Relaxed surfaces of ZrZnGa5N7 (P21)

Miller indices refer to the conventional cell with roughly a = 11.7 Å, b = 5.3 Å, c = 5.6 Å, beta = 103.9°. A slab's termination, or an adsorbate's site, needn't be the most stable one. Unless it was free, the lattice is the bulk crystal's, which may come from another functional.

A (001) slab (20 Ga, 28 N, 4 Zn and 4 Zr atoms), relaxed in r2SCAN with the first 20 atoms held:
56
Lattice="5.2204 0 0 0 11.834 0 0 0 25.6659" pbc="T T F"
Zn 2.614 3.541 11.111
N 4.645 3.523 11.166
N 1.941 10.118 11.398
Ga 5.2 10.093 11.418
N 4.552 0.036 11.91
Ga 2.618 0.003 11.953
N 1.944 7.049 12.153
Ga 5.201 7.049 12.177
Ga 2.591 8.804 12.709
N 4.554 8.804 12.733
Ga 0.007 4.016 12.933
N 1.941 3.983 12.977
N 4.551 5.734 13.488
Ga 2.59 5.759 13.469
N 2.034 0.495 13.721
Zn 0.004 0.478 13.775
Zr 2.591 2.433 14.158
N 4.694 2.543 14.183
N 1.943 9.255 14.498
Ga 5.2 9.263 14.526
N 1.905 2.657 7.47
Ga 0.101 2.764 7.746
N 4.499 4.365 8.101
Ga 2.68 4.186 8.233
N 2.017 11.033 8.316
Zn 0.132 11.071 8.544
Zr 2.587 1.046 8.626
N 4.709 1.172 8.696
N 1.923 7.933 9.12
Ga 0.121 7.999 9.363
Ga 2.583 9.66 9.511
N 4.519 9.673 9.616
N 1.908 4.887 9.791
Ga 5.203 4.874 9.824
Ga 2.574 6.633 10.319
N 4.529 6.603 10.377
N 2.082 1.483 10.676
Zr 5.212 1.582 10.722
Ga 2.626 10.985 15.001
N 4.556 10.998 15.113
N 1.921 6.167 15.239
Ga 5.212 6.137 15.323
Ga 2.58 7.878 15.807
N 4.535 7.898 15.789
N 2.09 2.83 16.178
Zr 5.192 2.956 16.239
Zn 2.738 4.794 16.341
N 4.625 4.819 16.565
N 1.911 11.469 16.872
Ga 5.172 11.463 16.943
Ga 2.73 1.303 17.143
N 4.529 1.382 17.388
Ga 0.084 8.583 17.404
N 1.899 8.363 17.537
Ga 2.721 9.982 17.841
N 4.523 10.1 18.133

A (301) slab (40 Ga, 56 N, 8 Zn and 8 Zr atoms), relaxed in r2SCAN:
112
Lattice="5.2204 0 0 0 22.7366 0 0 0 24.7082" pbc="T T F"
Zr 2.583 13.452 7.434
N 4.54 13.551 7.478
N 4.605 16.951 7.624
N 4.526 0.742 7.735
N 4.573 10.288 7.691
N 4.523 20.239 7.674
N 4.533 3.94 7.789
N 4.544 7.121 7.799
Zn 2.716 16.907 7.805
Ga 2.718 20.243 7.857
Ga 2.727 0.717 7.974
Ga 2.736 3.94 8.02
Ga 2.751 7.127 8.054
Ga 2.809 10.27 8.06
Ga 5.191 18.604 8.299
N 1.906 18.603 8.399
N 1.89 21.824 8.43
Ga 5.181 21.855 8.421
Ga 5.172 2.332 8.525
N 2.076 15.121 8.539
Zr 5.141 15.239 8.5
N 1.907 2.322 8.591
N 1.911 5.531 8.645
Ga 5.177 5.532 8.579
Ga 5.186 8.729 8.555
N 2.043 11.94 8.636
Zn 5.19 11.898 8.597
N 1.918 8.718 8.681
Zr 2.581 18.404 10.409
N 4.668 18.503 10.364
Zn 2.608 21.815 10.397
N 4.632 21.865 10.401
Ga 2.594 2.353 10.497
N 4.542 2.353 10.489
N 4.548 5.552 10.518
N 4.556 8.753 10.514
N 4.554 11.959 10.55
N 4.545 15.113 10.493
Ga 2.599 5.53 10.566
Ga 2.604 8.746 10.582
Ga 2.629 11.95 10.56
Ga 2.623 15.103 10.551
N 1.924 0.732 11.316
Ga 5.207 0.735 11.265
N 1.922 3.921 11.362
Ga 5.204 3.958 11.38
N 1.935 7.134 11.428
Ga 5.188 7.154 11.403
N 1.941 10.355 11.428
Ga 5.195 10.357 11.404
N 1.932 13.543 11.424
Ga 5.193 13.534 11.425
N 2.025 16.72 11.417
Zn 5.197 16.771 11.446
Zr 5.179 20.188 11.432
N 2.075 20.095 11.485
N 4.685 0.625 13.224
Zr 2.569 0.532 13.276
Zn 2.587 3.949 13.262
N 4.635 4 13.292
Ga 2.583 7.186 13.284
N 4.543 7.177 13.285
Ga 2.585 10.363 13.304
N 4.552 10.365 13.28
Ga 2.578 13.566 13.305
N 4.545 13.586 13.28
Ga 2.593 16.762 13.328
N 4.532 16.799 13.346
Ga 2.596 19.985 13.443
N 4.534 19.988 13.392
Ga 0.019 8.77 14.148
Ga 5.215 11.974 14.126
Ga 5.21 15.19 14.142
Ga 0.012 5.617 14.157
N 1.935 5.608 14.215
N 1.944 8.761 14.159
N 1.946 11.967 14.194
N 1.938 15.168 14.19
N 1.932 18.367 14.219
Ga 5.204 18.367 14.211
N 2.057 2.217 14.344
Zr 5.191 2.316 14.299
N 2.022 21.592 14.308
Zn 5.218 21.642 14.311
N 4.528 12.002 16.027
Zn 2.58 8.822 16.111
N 4.653 8.78 16.072
Ga 2.567 15.188 16.129
N 4.521 15.189 16.063
N 4.518 18.398 16.117
Zr 2.531 5.481 16.208
N 4.686 5.599 16.169
Ga 2.576 11.991 16.153
Ga 2.561 18.388 16.183
N 4.516 2.117 16.309
Ga 2.571 21.602 16.287
N 4.5 21.632 16.278
Ga 2.581 2.116 16.41
Ga 0.199 10.45 16.648
Ga 0.141 13.593 16.655
Ga 0.126 16.78 16.688
Ga 0.117 20.003 16.734
Ga 0.108 0.477 16.852
Zn 0.106 3.813 16.903
N 1.933 13.599 16.909
N 1.923 16.78 16.919
N 1.913 0.481 17.035
N 1.962 10.432 17.018
N 1.915 19.978 16.974
N 1.994 3.769 17.084
N 1.93 7.169 17.23
Zr 5.193 7.268 17.274

A (10-1) slab (20 Ga, 28 N, 4 Zn and 4 Zr atoms), relaxed in r2SCAN with the first 20 atoms held:
56
Lattice="5.2204 0 0 0 11.8173 0 0 0 25.7268" pbc="T T F"
Ga 2.591 5.258 11.144
N 4.554 5.247 11.165
N 2.083 10.181 11.434
Zr 5.201 10.267 11.507
N 4.552 8.348 11.844
Ga 2.618 8.299 11.868
Ga 0.003 1.761 12.225
N 1.938 1.788 12.182
Zn 2.614 0.01 12.746
N 4.645 11.787 12.786
N 1.943 4.836 12.941
Ga 5.2 4.83 12.969
Ga 2.59 3.063 13.481
N 4.554 3.057 13.509
Zn 0.004 7.883 13.704
N 2.034 7.923 13.663
Ga 2.614 6.132 14.225
N 4.548 6.105 14.268
Ga 0.007 11.412 14.582
N 1.941 11.363 14.606
N 1.912 6.103 7.549
Ga 0.106 5.993 7.824
N 4.526 4.336 8.114
Ga 2.714 4.599 8.251
N 2.015 9.251 8.267
Zn 0.134 9.161 8.48
Ga 2.593 7.495 8.688
N 4.53 7.434 8.795
N 1.919 0.861 9.132
Ga 0.115 0.813 9.365
Zr 2.583 10.747 9.416
N 4.701 10.83 9.525
N 1.929 3.917 9.873
Ga 5.195 3.909 9.853
Ga 2.572 2.166 10.386
N 4.526 2.151 10.41
N 1.949 7.02 10.584
Ga 5.212 6.997 10.611
Zr 2.596 9.455 14.96
N 4.689 9.529 15.051
N 1.917 2.637 15.283
Ga 5.183 2.645 15.345
Ga 2.58 0.903 15.909
N 4.533 0.878 15.864
N 1.9 5.711 16.077
Ga 5.159 5.667 16.102
Ga 2.732 3.998 16.304
N 4.531 3.94 16.556
N 2.079 8.871 16.934
Ga 2.721 7.089 17.077
Zr 5.19 8.945 17.06
N 4.523 7.029 17.313
Ga 0.121 0.212 17.499
N 1.909 0.502 17.627
Zn 2.746 10.682 18.043
N 4.613 10.475 18.223

A (100) slab (10 Ga, 14 N, 2 Zn and 2 Zr atoms), relaxed in r2SCAN with the first 12 atoms held:
28
Lattice="5.2204 0 0 0 5.5956 0 0 0 24.954" pbc="T T F"
N 1.944 0.89 10.661
Ga 5.201 0.913 10.667
Ga 2.59 4.635 10.677
N 4.554 4.663 10.676
Ga 2.59 1.858 12.228
Ga 0.003 3.718 12.237
N 1.938 3.669 12.221
N 4.551 1.871 12.257
Ga 0.007 0.921 13.793
N 1.941 0.955 13.835
Zn 2.614 4.634 13.818
N 4.645 4.682 13.848
N 1.906 0.902 7.511
N 4.515 4.664 7.522
Ga 0.093 0.727 7.722
Ga 2.7 4.836 7.72
Ga 2.576 1.86 9.032
Ga 5.19 3.703 9.038
N 4.538 1.87 9.071
N 1.929 3.691 9.059
N 4.679 1.776 15.522
Zr 2.579 1.749 15.634
Zr 5.19 3.777 15.636
N 2.07 3.749 15.714
Zn 0.096 0.742 17.187
Ga 2.73 4.785 17.204
N 1.983 0.855 17.354
N 4.534 4.589 17.368

A (201) slab (30 Ga, 42 N, 6 Zn and 6 Zr atoms), relaxed in r2SCAN:
84
Lattice="5.2204 0 0 0 18.1299 0 0 0 26.0603" pbc="T T F"
N 4.616 10.995 7.757
Zn 2.688 10.937 7.887
Zr 5.146 9.163 8.225
N 4.536 14.317 8.199
N 1.904 9.237 8.421
Ga 2.727 14.312 8.375
Ga 5.203 12.596 8.581
N 1.919 12.616 8.665
N 4.538 17.55 8.718
Ga 2.737 17.49 8.953
N 4.545 2.609 9.232
N 1.903 15.811 9.16
Ga 5.191 15.83 9.154
Ga 2.746 2.56 9.473
Ga 5.181 0.891 9.723
N 4.553 5.812 9.725
N 1.92 0.875 9.787
Ga 2.748 5.739 10.02
Ga 5.186 4.077 10.235
Ga 2.585 8.893 10.203
N 4.539 8.884 10.172
N 1.922 4.06 10.313
Zr 2.577 12.118 10.625
N 4.666 12.233 10.602
N 1.929 7.2 10.903
Ga 5.194 7.197 10.865
Zn 2.612 15.514 11.111
N 4.64 15.568 11.12
N 2.029 10.315 11.416
Zn 5.203 10.366 11.388
Ga 2.604 0.623 11.686
N 4.553 0.627 11.658
N 2.077 13.649 11.933
Zr 5.181 13.752 11.891
N 4.555 3.803 12.15
Ga 2.604 3.759 12.231
Ga 5.211 17.038 12.204
N 1.932 17.03 12.254
N 4.554 6.96 12.723
N 1.932 2.054 12.766
Ga 5.211 2.082 12.781
Ga 2.591 6.962 12.763
N 1.944 5.209 13.337
Ga 5.202 5.206 13.297
Ga 2.601 10.087 13.279
N 4.542 10.114 13.294
Ga 5.214 8.41 13.83
N 4.542 13.269 13.806
N 1.945 8.366 13.91
Ga 2.601 13.26 13.856
N 4.688 16.649 14.128
Zr 2.57 16.547 14.17
N 1.943 11.541 14.402
Ga 5.214 11.546 14.374
N 4.64 1.854 14.645
Zn 2.592 1.803 14.672
N 2.029 14.731 14.941
Zn 0.002 14.785 14.949
Ga 2.584 4.972 15.196
N 4.539 4.969 15.158
Zr 5.187 0.051 15.435
N 2.056 18.066 15.459
N 4.533 8.109 15.747
Ga 2.575 8.091 15.826
N 1.929 3.285 15.888
Ga 5.195 3.276 15.857
Ga 0.138 6.43 16.04
N 1.942 6.357 16.335
Ga 2.57 11.278 16.338
N 4.53 11.294 16.274
Ga 0.136 9.609 16.588
N 1.935 9.559 16.829
Ga 2.581 14.469 16.906
N 4.513 14.488 16.9
Ga 0.127 12.809 17.107
N 1.928 12.748 17.342
N 4.529 17.683 17.395
Ga 2.593 17.703 17.48
N 4.515 2.932 17.64
Ga 0.116 15.987 17.686
Zr 2.535 3.005 17.835
N 1.926 15.982 17.862
Zn 0.078 1.232 18.173
N 2.006 1.174 18.304

A (101) slab (30 Ga, 42 N, 6 Zn and 6 Zr atoms), relaxed in r2SCAN:
84
Lattice="5.2204 0 0 0 14.2499 0 0 0 29.4989" pbc="T T F"
N 1.897 6.954 7.618
N 4.496 8.769 7.582
Ga 0.091 7.148 7.834
Ga 2.685 8.646 7.765
N 1.888 9.909 8.912
Ga 5.181 9.959 8.941
N 4.516 11.708 8.942
Ga 2.716 11.585 9.147
Zr 2.584 5.845 9.263
N 4.697 5.991 9.278
N 2.011 4.021 9.728
Zn 0.118 4.136 9.927
N 4.523 0.389 10.255
N 1.903 12.821 10.341
Ga 5.167 12.865 10.292
Ga 2.718 0.296 10.464
Zn 2.608 9.069 10.708
N 4.65 9.121 10.739
N 2.085 7.05 10.979
Zr 5.201 7.16 10.993
Ga 2.604 3.308 11.398
N 4.532 3.315 11.49
Ga 5.182 1.498 11.64
N 1.916 1.502 11.679
Ga 2.595 12.093 12.103
N 4.547 12.091 12.091
N 1.934 10.266 12.205
Ga 5.207 10.286 12.168
Ga 2.606 6.21 12.73
N 4.553 6.228 12.696
N 1.938 4.408 12.916
Ga 5.201 4.394 12.949
Ga 2.589 0.777 13.399
N 4.547 0.794 13.395
N 1.927 13.205 13.513
Ga 5.205 13.222 13.55
Zr 2.581 9.308 13.918
N 4.684 9.421 13.911
N 2.033 7.346 14.188
Zn 5.216 7.365 14.249
Ga 2.581 3.721 14.633
N 4.544 3.718 14.65
N 1.934 1.89 14.848
Ga 5.191 1.887 14.866
Zn 2.606 12.493 15.25
N 4.643 12.513 15.311
N 2.074 10.437 15.588
Zr 5.191 10.551 15.581
Ga 2.595 6.636 15.949
N 4.537 6.653 15.986
N 1.936 4.814 16.104
Ga 5.2 4.831 16.1
Ga 2.591 1.214 16.549
N 4.549 1.2 16.583
N 1.943 13.63 16.803
Ga 5.217 13.648 16.769
Ga 2.597 9.572 17.331
N 4.544 9.592 17.294
N 1.937 7.767 17.408
Ga 5.205 7.765 17.396
N 4.527 4.106 17.82
Ga 2.571 4.111 17.859
N 1.922 2.294 18.009
Ga 5.214 2.3 18.101
Zr 2.591 12.698 18.506
N 4.695 12.808 18.52
N 2.04 10.737 18.76
Zn 5.218 10.789 18.79
Ga 0.108 5.313 19.035
N 1.913 5.22 19.244
Ga 2.556 6.993 19.206
N 4.513 7.037 19.158
Zn 2.728 1.472 19.572
N 4.621 1.587 19.771
N 2.087 13.868 20.221
Zr 5.194 14.013 20.236
Ga 0.105 8.273 20.352
N 1.906 8.15 20.557
Ga 2.571 9.9 20.558
N 4.498 9.95 20.587
Ga 0.074 11.213 21.734
Ga 2.702 12.71 21.665
N 1.886 11.089 21.917
N 4.507 12.905 21.881

A (10-2) slab (40 Ga, 56 N, 8 Zn and 8 Zr atoms), relaxed in r2SCAN:
112
Lattice="5.2204 0 0 0 22.9799 0 0 0 24.4242" pbc="T T F"
Zr 5.21 11.536 7.41
N 1.935 14.847 7.53
N 2.017 21.248 7.546
N 1.922 1.82 7.566
N 1.923 5.004 7.624
N 1.919 8.171 7.6
N 1.893 11.423 7.641
N 1.919 18.027 7.628
Ga 0.126 1.831 7.825
Zn 0.138 21.208 7.772
Ga 0.132 4.997 7.914
Ga 0.129 8.172 7.925
Ga 0.168 14.856 7.893
Ga 0.124 18.03 7.893
Zr 2.59 0.006 8.274
N 4.521 9.825 8.312
N 4.705 0.112 8.373
Ga 2.556 3.422 8.439
Ga 2.556 6.59 8.444
Ga 2.562 9.764 8.378
Zn 2.574 13.216 8.365
Ga 2.561 16.416 8.385
Ga 2.585 19.622 8.373
N 4.515 3.383 8.512
N 4.513 6.582 8.534
N 4.619 13.188 8.481
N 4.517 16.423 8.526
N 4.518 19.612 8.504
N 1.939 3.4 10.318
Zn 0 9.795 10.346
N 2.026 9.758 10.284
N 1.935 16.444 10.349
N 1.937 19.647 10.321
Zr 0 0.013 10.429
Ga 0.016 3.388 10.446
N 1.936 6.579 10.372
Ga 0.001 13.271 10.356
N 1.924 13.277 10.389
Ga 5.203 16.439 10.427
Ga 5.206 19.622 10.365
N 2.083 22.914 10.364
Ga 5.207 6.587 10.46
Zr 2.582 11.516 11.167
N 4.682 11.597 11.229
Ga 2.572 18.046 11.233
Ga 2.606 21.199 11.225
N 4.549 21.232 11.222
Zn 2.606 1.787 11.258
N 4.646 1.771 11.337
Ga 2.572 4.965 11.262
N 4.541 4.969 11.311
Ga 2.598 8.171 11.257
N 4.54 8.17 11.3
N 4.539 14.826 11.298
Ga 2.572 14.869 11.28
N 4.541 18.046 11.295
N 1.93 4.986 13.129
N 1.929 8.205 13.126
Ga 5.182 8.162 13.144
N 1.93 14.861 13.124
N 1.931 18.063 13.113
N 2.036 21.26 13.087
N 1.939 1.799 13.202
Ga 5.216 1.833 13.199
Ga 5.182 4.985 13.192
N 2.071 11.435 13.196
Ga 5.208 14.861 13.168
Ga 5.182 18.066 13.163
Zn 5.217 21.244 13.166
Zr 5.192 11.515 13.257
Zr 2.611 0.039 13.995
Ga 2.593 6.592 13.997
N 4.534 9.754 14.036
Ga 2.596 16.444 13.964
Ga 2.626 19.643 13.978
N 4.693 0.118 14.06
Ga 2.596 3.409 14.059
N 4.547 3.384 14.103
N 4.545 6.587 14.075
Ga 2.612 9.76 14.068
Zn 2.61 13.236 14.079
N 4.636 13.273 14.141
N 4.546 16.453 14.052
N 4.549 19.631 14.106
N 1.907 3.419 15.92
N 1.906 6.608 15.898
N 2.009 9.843 15.944
N 1.903 16.45 15.89
N 1.905 19.648 15.913
Ga 5.171 6.616 16.039
Ga 5.172 13.267 16.046
Ga 5.166 16.441 15.981
Ga 5.167 19.609 15.985
Ga 5.195 3.409 16.051
Zn 5.184 9.815 16.059
N 1.911 13.206 16.112
N 2.095 22.919 16.051
Zr 5.201 0.045 16.151
Ga 2.734 5.001 16.532
Ga 2.778 8.175 16.531
Ga 2.739 14.859 16.499
Ga 2.743 18.034 16.511
Ga 2.736 21.201 16.599
Zn 2.748 1.823 16.652
N 4.529 5.005 16.797
N 4.503 11.608 16.783
N 4.529 14.86 16.824
N 4.533 18.027 16.801
N 4.627 1.783 16.878
N 4.546 8.185 16.894
N 4.532 21.212 16.858
Zr 2.6 11.495 17.014

A (40-1) slab (40 Ga, 56 N, 8 Zn and 8 Zr atoms), relaxed in r2SCAN:
112
Lattice="5.2204 0 0 0 22.6758 0 0 0 24.7956" pbc="T T F"
Zr 2.609 1.077 7.449
N 4.573 20.315 7.428
N 4.549 16.861 7.509
N 4.565 0.999 7.702
N 4.636 4.086 7.745
N 4.534 13.686 7.743
Ga 2.783 20.241 7.712
N 4.526 7.301 7.811
N 4.534 10.493 7.783
Ga 2.781 16.946 7.825
Zn 0.073 18.563 7.795
Ga 2.739 10.503 8.036
Ga 2.738 13.708 7.976
Zn 2.78 4.188 8.065
Ga 2.733 7.304 8.08
N 2.062 21.921 8.231
N 1.997 18.64 8.309
Ga 5.18 15.325 8.404
N 1.916 15.372 8.505
Zr 5.182 21.894 8.517
Ga 5.186 5.698 8.579
Ga 5.166 8.895 8.579
N 1.902 12.125 8.617
Ga 5.161 12.095 8.564
N 1.952 2.41 8.746
Ga 5.192 2.608 8.702
N 1.892 5.764 8.739
N 1.903 8.926 8.673
N 4.528 15.405 10.348
Ga 2.603 15.356 10.389
Zr 2.543 18.757 10.426
N 4.544 5.685 10.537
N 4.542 8.89 10.53
Ga 2.604 12.121 10.514
N 4.529 12.075 10.478
N 4.652 21.938 10.548
Ga 2.609 2.499 10.62
N 4.56 2.483 10.564
Ga 2.591 5.71 10.583
Ga 2.592 8.9 10.568
N 4.582 18.77 10.641
Zn 2.666 22.012 10.727
Zn 5.188 13.74 11.286
N 1.996 13.796 11.308
N 2.037 16.982 11.347
Ga 5.178 7.286 11.424
N 1.918 10.527 11.411
Ga 5.173 10.508 11.366
Ga 0.001 0.908 11.487
N 1.931 0.951 11.516
N 1.937 4.113 11.476
Ga 5.19 4.115 11.459
N 1.927 7.325 11.478
Zr 5.143 16.99 11.474
N 1.915 20.338 11.539
Ga 5.187 20.386 11.555
Ga 2.577 10.493 13.241
N 4.538 0.878 13.318
Ga 2.579 4.089 13.336
N 4.547 4.09 13.32
Ga 2.611 7.296 13.309
N 4.542 7.253 13.28
N 4.526 10.542 13.257
Zr 2.533 13.889 13.322
Ga 2.568 0.918 13.371
N 4.647 13.897 13.448
Ga 2.562 20.371 13.429
N 4.528 20.352 13.384
Zn 2.578 17.14 13.51
N 4.606 17.083 13.488
Zn 0.056 8.868 14.068
Ga 5.201 2.493 14.212
N 1.95 5.721 14.232
Ga 5.219 5.705 14.176
N 2.042 8.941 14.247
N 1.972 12.109 14.154
Ga 5.203 21.979 14.228
N 1.933 2.519 14.259
N 1.919 18.804 14.317
Ga 5.215 18.758 14.281
N 1.932 21.989 14.265
Zr 5.153 12.122 14.37
N 1.918 15.475 14.448
Ga 5.213 15.523 14.406
N 4.562 5.793 16.05
N 4.503 2.439 16.056
Ga 2.582 5.596 16.093
N 4.513 21.953 16.122
Ga 2.576 2.506 16.216
Ga 2.551 18.784 16.232
N 4.513 18.755 16.179
Ga 2.556 21.985 16.217
Zr 2.572 8.985 16.279
N 4.526 15.508 16.29
Ga 2.57 15.554 16.392
N 4.607 12.239 16.487
N 4.672 8.958 16.564
Ga 0.123 0.9 16.715
Zn 0.17 4.015 16.73
Ga 0.127 17.172 16.82
Ga 0.129 20.376 16.76
N 1.916 0.903 16.985
Zn 2.683 12.317 17.001
Ga 0.171 13.934 16.971
N 1.924 20.386 17.012
N 2.026 4.117 17.051
N 1.954 7.205 17.094
Ga 0.173 10.639 17.083
N 1.924 17.194 17.053
Zr 5.219 7.127 17.347
N 1.938 14.018 17.286
N 1.963 10.565 17.368

A (203) slab (70 Ga, 98 N, 14 Zn and 14 Zr atoms), relaxed in r2SCAN:
196
Lattice="5.2204 0 0 0 39.6971 0 0 0 24.9013" pbc="T T F"
Zr 2.554 27.701 7.306
N 4.592 27.758 7.423
N 1.906 31.636 7.38
N 4.517 39.054 7.431
N 1.925 3.513 7.5
Zr 5.137 14.478 7.507
N 4.498 33.537 7.587
N 1.885 37.167 7.574
Ga 0.108 3.681 7.712
N 4.522 5.332 7.676
N 1.919 8.994 7.737
N 4.531 10.859 7.743
N 1.898 14.461 7.703
N 4.61 16.35 7.741
N 1.923 20.268 7.653
N 4.531 22.105 7.705
N 2.059 25.889 7.676
Ga 0.128 31.903 7.721
Ga 2.74 38.79 7.727
Zn 2.673 16.248 7.843
Ga 2.687 33.281 7.762
Ga 0.078 37.415 7.768
Ga 2.705 5.184 7.861
Ga 0.116 20.455 7.92
Ga 2.716 21.924 7.911
Zn 0.106 25.96 7.867
Ga 0.109 9.194 7.962
Ga 2.717 10.644 7.987
Zn 5.207 0.276 9.049
Zr 2.595 2.226 8.976
N 4.691 2.387 9.008
Zn 2.585 30.691 8.994
N 2.017 0.277 9.097
Ga 5.22 17.482 9.128
N 2.067 28.636 9.111
Zr 5.156 28.761 9.125
N 4.611 30.76 9.1
N 1.914 34.426 9.122
Ga 5.175 34.479 9.107
Ga 2.564 36.253 9.109
N 1.921 6.232 9.199
Ga 5.213 6.254 9.228
N 1.933 17.504 9.193
Ga 2.589 19.334 9.2
N 1.943 23.062 9.245
Ga 5.207 23.066 9.228
Ga 2.631 24.874 9.203
N 4.525 36.304 9.159
Ga 2.582 8.043 9.275
N 4.542 8.063 9.316
N 1.926 11.727 9.349
Ga 5.189 11.756 9.343
Ga 2.574 13.556 9.277
N 4.53 13.555 9.25
N 4.552 19.306 9.264
N 4.557 24.866 9.271
N 4.551 27.641 10.75
N 1.919 31.704 10.697
Ga 5.201 31.73 10.685
N 1.932 37.214 10.749
N 2.092 3.152 10.809
Zr 5.207 3.275 10.847
Zn 2.621 5.258 10.835
Zr 2.578 16.43 10.848
N 1.946 20.28 10.807
N 1.945 25.806 10.807
Ga 5.207 25.801 10.843
Ga 2.607 27.615 10.778
Ga 2.574 33.548 10.76
N 4.536 33.549 10.762
Ga 5.188 37.243 10.766
Ga 2.607 39.039 10.757
N 4.546 39.083 10.787
N 4.661 5.274 10.88
N 1.945 8.946 10.918
N 2.025 14.455 10.914
Zn 5.202 14.492 10.925
N 4.676 16.549 10.853
Ga 0.005 20.3 10.891
Ga 2.595 22.115 10.877
N 4.562 22.139 10.877
Ga 5.203 8.978 10.963
Ga 2.582 10.806 10.976
N 4.547 10.811 10.952
Zr 2.572 30.56 12.269
N 4.674 30.667 12.27
N 1.926 34.463 12.318
Ga 2.574 36.276 12.338
N 1.941 0.295 12.356
Ga 5.196 0.262 12.365
Ga 2.617 2.105 12.435
N 4.561 2.127 12.408
N 1.946 23.089 12.441
Ga 2.59 24.939 12.441
N 2.024 28.577 12.351
Zn 5.212 28.589 12.418
Ga 5.21 34.469 12.351
N 4.538 36.305 12.354
Ga 0.006 6.222 12.466
N 1.951 6.2 12.493
N 4.551 8.031 12.545
Ga 2.586 8.065 12.536
N 1.927 11.718 12.547
Zn 2.602 19.434 12.484
N 4.634 19.446 12.55
Ga 5.2 23.084 12.46
N 4.556 24.935 12.46
Ga 5.184 11.748 12.563
Ga 2.6 13.554 12.55
N 4.536 13.56 12.583
N 2.064 17.357 12.632
Zr 5.183 17.463 12.632
N 1.937 37.212 13.949
Ga 5.192 37.217 13.925
Ga 2.593 39.045 13.938
N 2.051 3.052 14.021
N 1.952 25.884 14.025
Ga 5.205 25.908 14.025
Ga 2.616 27.723 14.01
N 2.065 31.474 14.048
Zn 2.591 33.531 13.976
N 4.635 33.568 13.987
N 4.556 39.077 13.983
Zn 0.011 3.068 14.066
Zr 2.597 5.051 14.055
N 4.703 5.174 14.092
N 1.936 8.94 14.114
Ga 5.217 8.984 14.144
Ga 2.578 10.78 14.135
N 1.926 14.475 14.139
Ga 5.185 14.476 14.142
Ga 5.217 20.408 14.123
Ga 2.597 22.223 14.058
N 4.555 22.218 14.094
N 4.557 27.743 14.094
Zr 5.188 31.594 14.053
N 4.542 10.809 14.152
Ga 2.591 16.293 14.216
N 4.529 16.319 14.205
N 1.94 20.383 14.151
N 1.932 0.263 15.585
Ga 5.192 0.283 15.626
N 1.947 23.158 15.631
N 1.942 28.718 15.637
Ga 5.184 34.468 15.624
Ga 2.579 36.268 15.558
N 4.536 36.296 15.552
Ga 2.602 2.072 15.673
N 4.531 2.094 15.702
N 1.914 11.719 15.742
Ga 0.021 23.149 15.699
Ga 2.596 24.957 15.674
N 4.554 24.961 15.656
Ga 5.199 28.69 15.701
N 4.543 30.52 15.708
N 1.92 34.469 15.651
N 4.627 8.049 15.804
Ga 5.174 11.771 15.792
Ga 2.565 13.544 15.794
N 4.524 13.597 15.779
N 2 17.263 15.801
Zr 2.546 19.263 15.777
N 4.677 19.387 15.79
Ga 2.61 30.542 15.773
N 2.081 5.939 15.894
Zr 5.205 6.1 15.926
Zn 2.597 8.05 15.852
Zn 5.195 17.333 15.907
Ga 0.107 37.38 16.914
Ga 2.719 38.829 16.939
Ga 0.095 3.142 17.04
Zn 2.717 22.063 17.034
Ga 0.106 26.1 16.99
Ga 2.727 27.568 16.981
Ga 2.688 10.608 17.133
Ga 0.077 14.743 17.14
Zn 0.063 31.776 17.058
N 1.912 2.994 17.225
Ga 2.718 4.645 17.189
Ga 0.13 9.234 17.174
Ga 2.739 16.121 17.181
N 4.67 22.135 17.226
N 1.921 25.919 17.196
N 4.534 27.756 17.248
N 1.999 31.673 17.16
N 4.508 33.563 17.198
N 1.921 37.164 17.159
N 4.529 39.03 17.164
N 4.495 10.857 17.327
N 1.888 14.486 17.315
N 4.535 4.813 17.401
Zr 2.527 33.545 17.394
N 1.907 8.97 17.47
N 4.516 16.387 17.522
N 1.982 20.266 17.478
Zr 5.164 20.323 17.596
